Relaxed structures: Pm-3m SrMnO3(100) on P63mc ZnO(11-20)

1 cell of SrMnO3(100) on 1 of ZnO(11-20), with [01-1] along [0001]; the film is strained by +4.5% and −2.9% in the plane and −0.3% along its normal. The learned potential PET-MAD placed the film on the substrate, for up to three pairs of terminations. DFT then relaxed up to 6 Å on each side of the interface, with the rest of the substrate held and the rest of the film rigid, and the same atoms of each slab alone.

The interface (12 Mn, 64 O, 12 Sr and 28 Zn atoms), relaxed in r2SCAN+rVV10:
116
Lattice="5.2019 0 0 0 5.5981 0 0 0 57.6" pbc="T T F"
O 3.242 0.98 7.067
O 0.642 4.628 7.069
Zn 5.065 0.711 7.312
Zn 2.465 4.895 7.315
Zn 2.601 1.911 8.637
Zn 0 3.692 8.636
O 0.631 1.843 8.688
O 3.232 3.761 8.687
O 3.218 0.95 10.285
Zn 5.193 0.916 10.318
O 0.618 4.651 10.286
Zn 2.592 4.683 10.32
O 0.627 1.866 11.907
Zn 2.603 1.866 11.907
Zn 0.002 3.732 11.907
O 3.228 3.732 11.907
Zn 0.002 0.933 13.523
O 3.228 0.933 13.523
O 0.627 4.665 13.523
Zn 2.603 4.665 13.523
O 0.627 1.866 15.139
Zn 2.603 1.866 15.139
Zn 0.002 3.732 15.139
O 3.228 3.732 15.139
Zn 0.002 0.933 16.755
O 3.228 0.933 16.755
O 0.627 4.665 16.755
Zn 2.603 4.665 16.755
O 0.627 1.866 18.371
Zn 2.603 1.866 18.371
Zn 0.002 3.732 18.371
O 3.228 3.732 18.371
Zn 0.002 0.933 19.988
O 3.228 0.933 19.988
O 0.627 4.665 19.988
Zn 2.603 4.665 19.988
O 0.627 1.866 21.604
Zn 2.603 1.866 21.604
Zn 0.002 3.732 21.604
O 3.228 3.732 21.604
O 3.224 0.945 23.225
Zn 5.197 0.917 23.2
O 0.623 4.653 23.226
Zn 2.596 4.681 23.201
O 0.634 1.841 24.807
Zn 2.603 1.899 24.841
Zn 0.002 3.697 24.841
O 3.235 3.755 24.806
Zn 5.2 0.853 26.376
Zn 2.599 4.742 26.376
O 3.247 0.983 26.455
O 0.646 4.612 26.455
O 0.677 1.798 27.906
O 3.278 3.797 27.905
Zn 2.799 1.801 28.183
Zn 0.198 3.793 28.183
O 2.149 0.289 29.515
O 4.749 5.304 29.515
Mn 0.459 1.34 29.683
Mn 3.059 4.253 29.683
O 4.17 2.457 29.788
O 1.569 3.136 29.788
O 0.498 1.251 31.608
O 3.099 4.342 31.608
Sr 3.061 1.388 31.684
Sr 0.46 4.205 31.684
Mn 0.471 1.383 33.495
O 1.791 2.781 33.458
O 4.392 2.813 33.458
Mn 3.072 4.21 33.495
O 4.351 0.024 33.558
O 1.75 5.57 33.558
O 0.471 1.397 35.387
Sr 3.072 1.397 35.387
Sr 0.471 4.196 35.387
O 3.072 4.196 35.387
Mn 0.471 1.397 37.276
O 1.771 2.797 37.276
O 4.372 2.797 37.276
Mn 3.072 4.196 37.276
O 1.771 5.596 37.276
O 4.372 5.596 37.276
O 0.471 1.397 39.166
Sr 3.072 1.397 39.166
Sr 0.471 4.196 39.166
O 3.072 4.196 39.166
Mn 0.471 1.397 41.055
O 1.771 2.797 41.055
O 4.372 2.797 41.055
Mn 3.072 4.196 41.055
O 1.771 5.596 41.055
O 4.372 5.596 41.055
O 0.471 1.397 42.945
Sr 3.072 1.397 42.945
Sr 0.471 4.196 42.945
O 3.072 4.196 42.945
Mn 0.471 1.397 44.834
O 1.771 2.797 44.834
O 4.372 2.797 44.834
Mn 3.072 4.196 44.834
O 1.771 5.596 44.834
O 4.372 5.596 44.834
O 0.471 1.399 46.728
Sr 3.071 1.399 46.708
Sr 0.47 4.196 46.71
O 3.071 4.195 46.728
Mn 0.471 1.396 48.647
O 1.774 2.793 48.611
O 4.373 2.796 48.612
Mn 3.072 4.195 48.647
O 1.77 5.591 48.609
O 4.37 5.597 48.609
Sr 3.073 1.399 50.37
Sr 0.473 4.201 50.37
O 0.472 1.391 50.512
O 3.072 4.194 50.512

The strained slab of Pm-3m SrMnO3(100) alone (12 Mn, 36 O and 12 Sr atoms), relaxed in r2SCAN+rVV10:
60
Lattice="5.2019 0 0 0 5.5981 0 0 0 34.56" pbc="T T F"
O 1.743 0.058 7.046
O 1.711 2.774 7.029
O 4.311 2.822 7.03
O 4.345 5.54 7.047
Mn 0.553 1.401 7.142
Mn 3.154 4.194 7.142
Sr 3.085 1.402 8.828
Sr 0.484 4.193 8.828
O 0.432 1.413 8.928
O 3.033 4.185 8.927
O 4.332 0.031 10.799
Mn 0.497 1.397 10.82
O 1.814 2.748 10.806
O 4.415 2.849 10.806
Mn 3.098 4.197 10.82
O 1.731 5.566 10.799
O 0.478 1.399 12.677
Sr 3.079 1.399 12.677
Sr 0.478 4.198 12.677
O 3.079 4.198 12.677
Mn 0.478 1.399 14.567
O 1.778 2.798 14.567
O 4.379 2.798 14.567
Mn 3.079 4.198 14.567
O 1.778 5.597 14.567
O 4.379 5.597 14.567
O 0.478 1.399 16.456
Sr 3.079 1.399 16.456
Sr 0.478 4.198 16.456
O 3.079 4.198 16.456
Mn 0.478 1.399 18.346
O 1.778 2.798 18.346
O 4.379 2.798 18.346
Mn 3.079 4.198 18.346
O 1.778 5.597 18.346
O 4.379 5.597 18.346
O 0.478 1.399 20.235
Sr 3.079 1.399 20.235
Sr 0.478 4.198 20.235
O 3.079 4.198 20.235
Mn 0.478 1.399 22.125
O 1.778 2.798 22.125
O 4.379 2.798 22.125
Mn 3.079 4.198 22.125
O 1.778 5.597 22.125
O 4.379 5.597 22.125
O 0.477 1.4 24.019
Sr 3.078 1.401 23.999
Sr 0.476 4.198 24
O 3.078 4.196 24.019
O 4.377 0 25.9
Mn 0.478 1.397 25.937
O 1.781 2.795 25.902
O 4.38 2.798 25.903
Mn 3.079 4.196 25.937
O 1.776 5.593 25.899
Sr 3.08 1.4 27.661
Sr 0.479 4.202 27.661
O 0.478 1.393 27.802
O 3.079 4.196 27.802

The interface (12 Mn, 64 O, 12 Sr and 28 Zn atoms), relaxed in r2SCAN+rVV10:
116
Lattice="5.2019 0 0 0 5.5981 0 0 0 57.6" pbc="T T F"
O 3.242 0.98 6.903
O 0.642 4.628 6.905
Zn 5.065 0.711 7.148
Zn 2.465 4.895 7.151
O 0.631 1.843 8.524
Zn 2.601 1.911 8.473
Zn 0 3.692 8.472
O 3.232 3.761 8.523
O 3.218 0.95 10.121
O 0.618 4.651 10.122
Zn 5.193 0.916 10.155
Zn 2.592 4.683 10.156
O 0.627 1.866 11.744
Zn 2.603 1.866 11.744
Zn 0.002 3.732 11.744
O 3.228 3.732 11.744
Zn 0.002 0.933 13.36
O 3.228 0.933 13.36
O 0.627 4.665 13.36
Zn 2.603 4.665 13.36
O 0.627 1.866 14.976
Zn 2.603 1.866 14.976
Zn 0.002 3.732 14.976
O 3.228 3.732 14.976
Zn 0.002 0.933 16.592
O 3.228 0.933 16.592
O 0.627 4.665 16.592
Zn 2.603 4.665 16.592
O 0.627 1.866 18.208
Zn 2.603 1.866 18.208
Zn 0.002 3.732 18.208
O 3.228 3.732 18.208
Zn 0.002 0.933 19.824
O 3.228 0.933 19.824
O 0.627 4.665 19.824
Zn 2.603 4.665 19.824
O 0.627 1.866 21.44
Zn 2.603 1.866 21.44
Zn 0.002 3.732 21.44
O 3.228 3.732 21.44
Zn 5.199 0.93 23.043
Zn 2.597 4.666 23.044
O 3.226 0.93 23.056
O 0.624 4.666 23.057
O 0.633 1.875 24.639
O 3.234 3.718 24.638
Zn 2.604 1.858 24.675
Zn 0.003 3.735 24.675
Zn 0.001 0.948 26.25
O 3.231 0.905 26.296
Zn 2.602 4.642 26.251
O 0.63 4.685 26.298
O 0.651 1.909 27.787
O 3.251 3.678 27.787
Zn 2.589 1.853 27.871
Zn 5.19 3.734 27.871
O 2.821 1.312 29.849
O 0.22 4.27 29.85
Sr 0.192 1.33 30.052
Sr 2.793 4.251 30.052
O 1.502 2.79 31.746
O 4.103 2.791 31.745
O 1.493 0.003 31.829
Mn 2.802 1.393 31.759
Mn 0.201 4.188 31.759
O 4.094 5.579 31.829
Sr 0.201 1.396 33.697
O 2.803 1.425 33.67
O 0.202 4.157 33.67
Sr 2.802 4.185 33.697
Mn 2.802 1.391 35.549
O 1.502 2.791 35.549
O 4.103 2.791 35.549
Mn 0.202 4.19 35.549
O 1.502 5.59 35.549
O 4.103 5.59 35.549
Sr 0.202 1.391 37.438
O 2.802 1.391 37.438
O 0.202 4.19 37.438
Sr 2.802 4.19 37.438
Mn 2.802 1.391 39.328
O 1.502 2.791 39.328
O 4.103 2.791 39.328
Mn 0.202 4.19 39.328
O 1.502 5.59 39.328
O 4.103 5.59 39.328
Sr 0.202 1.391 41.217
O 2.802 1.391 41.217
O 0.202 4.19 41.217
Sr 2.802 4.19 41.217
Mn 2.802 1.391 43.107
O 1.502 2.791 43.107
O 4.103 2.791 43.107
Mn 0.202 4.19 43.107
O 1.502 5.59 43.107
O 4.103 5.59 43.107
Sr 0.202 1.391 44.996
O 2.802 1.391 44.996
O 0.202 4.19 44.996
Sr 2.802 4.19 44.996
Mn 2.803 1.389 46.885
O 1.503 2.789 46.889
O 4.104 2.787 46.889
Mn 0.201 4.188 46.885
O 1.501 5.591 46.889
O 4.101 5.584 46.889
O 2.803 1.388 48.777
O 0.202 4.189 48.777
Sr 0.202 1.391 48.852
Sr 2.803 4.192 48.851
Mn 2.805 1.389 50.621
Mn 0.203 4.187 50.621
O 1.507 2.784 50.679
O 4.108 2.792 50.679
O 1.502 5.582 50.68
O 4.102 5.593 50.679

The strained slab of Pm-3m SrMnO3(100) alone (12 Mn, 36 O and 12 Sr atoms), relaxed in r2SCAN+rVV10:
60
Lattice="5.2019 0 0 0 5.5981 0 0 0 34.56" pbc="T T F"
O 2.804 1.39 6.876
O 0.203 4.189 6.876
Sr 0.203 1.39 7.061
Sr 2.804 4.189 7.061
Mn 2.804 1.391 8.742
Mn 0.203 4.19 8.742
O 1.503 2.79 8.763
O 4.104 2.79 8.763
O 1.504 5.589 8.763
O 4.104 5.589 8.763
Sr 0.203 1.391 10.715
O 2.804 1.39 10.677
O 0.203 4.189 10.677
Sr 2.804 4.19 10.715
Mn 2.804 1.391 12.554
O 1.503 2.791 12.554
O 4.104 2.791 12.554
Mn 0.203 4.19 12.554
O 1.503 5.59 12.554
O 4.104 5.59 12.554
Sr 0.203 1.391 14.444
O 2.804 1.391 14.444
O 0.203 4.19 14.444
Sr 2.804 4.19 14.444
Mn 2.804 1.391 16.333
O 1.503 2.791 16.333
O 4.104 2.791 16.333
Mn 0.203 4.19 16.333
O 1.503 5.59 16.333
O 4.104 5.59 16.333
Sr 0.203 1.391 18.223
O 2.804 1.391 18.223
O 0.203 4.19 18.223
Sr 2.804 4.19 18.223
Mn 2.804 1.391 20.112
O 1.503 2.791 20.112
O 4.104 2.791 20.112
Mn 0.203 4.19 20.112
O 1.503 5.59 20.112
O 4.104 5.59 20.112
Sr 0.203 1.391 22.002
O 2.804 1.391 22.002
O 0.203 4.19 22.002
Sr 2.804 4.19 22.002
Mn 2.804 1.389 23.89
O 1.504 2.79 23.895
O 4.105 2.788 23.894
Mn 0.203 4.188 23.89
O 1.502 5.591 23.894
O 4.102 5.585 23.895
O 2.804 1.389 25.782
O 0.203 4.189 25.783
Sr 0.203 1.391 25.857
Sr 2.804 4.192 25.857
Mn 2.806 1.389 27.626
Mn 0.205 4.187 27.626
O 1.508 2.784 27.685
O 4.109 2.792 27.684
O 1.503 5.582 27.685
O 4.103 5.593 27.684
